Computed properties of SrPt2PbGe (P4/nmm)

This crystal was modelled from SrPt2SnGe (P4/nmm; itself a constructed crystal) by replacing Sn by Pb.

Structure relaxed by r2SCAN in our DFT code. Also run on that structure: the hybrid HSE06 (our DFT code) and the hybrid HSE12s+SOC (our DFT code). Relaxed separately: PBEsol (our DFT code).

Computing times, on virtual CPUs of a shared AMD EPYC server
Method | k-points | One run
r2SCAN (our DFT code) | 7×7×3 | 53 s on 1 CPU
r2SCAN (VASP) | 7×7×3 | not given
PBEsol (our DFT code) | 7×7×3 | 23 s on 1 CPU
HLE17 (VASP) | 7×7×3 | not given
r2SCAN+SOC (our DFT code) | 7×7×3 | 59 s on 2 CPUs
HSE06 (our DFT code) | 7×7×3 | 1.7 min on 6 CPUs
HSE12s+SOC (our DFT code) | 7×7×3 | 3.3 min on 16 CPUs
One run is the wall time to compute the 10-atom cell from scratch, at fixed geometry with those k-points, plus any analysis of its bands, orbitals and charges, which differs between methods.

A machine-learned potential finds that this structure, once disturbed, distorts and gains at least 15 meV per atom. HSE06 tends to make a metal's bands too wide and its moments too large, so a GGA is often nearer to measurement. HSE12s+SOC tends to make a metal's bands too wide and its moments too large, so a GGA is often nearer to measurement. HSE12s is a refit of the screened hybrid HSE06, with more exact exchange of half the range. The density of states is a broadened average over interpolated bands, and can be 20% or more from the value at the Fermi level itself.

The crystal is tetragonal (P4/nmm). Its primitive cell in POSCAR format:
SrPt2PbGe
1.0
4.5811 0 0
0 4.5811 0
0 0 10.5721
Ge Sr Pb Pt
2 2 2 4
Direct
0.5 0 0.8953
0 0.5 0.1047
0.5 0 0.2325
0 0.5 0.7675
0 0 0.5
0.5 0.5 0.5
0 0 0
0.5 0.5 0
0.5 0 0.6664
0 0.5 0.3336

At 0 K, PBEsol finds it unstable, with imaginary vibration at the zone centre (down to 44i cm⁻¹).

Property | Method and value
Formation energy (eV/atom) | r2SCAN gives −0.743, PBEsol gives −0.664
Volume per atom (Å³) | r2SCAN gives 22.19, PBEsol gives 21.71
Density of states at E_F (states/eV per atom) | r2SCAN gives 0.47, HSE06 gives 0.39, PBEsol gives 0.52, HSE12s+SOC gives 0.39
Highest phonon at Γ (cm⁻¹) | PBEsol gives 234

It has no band gap in r2SCAN. It has none in HSE06 or HSE12s+SOC either.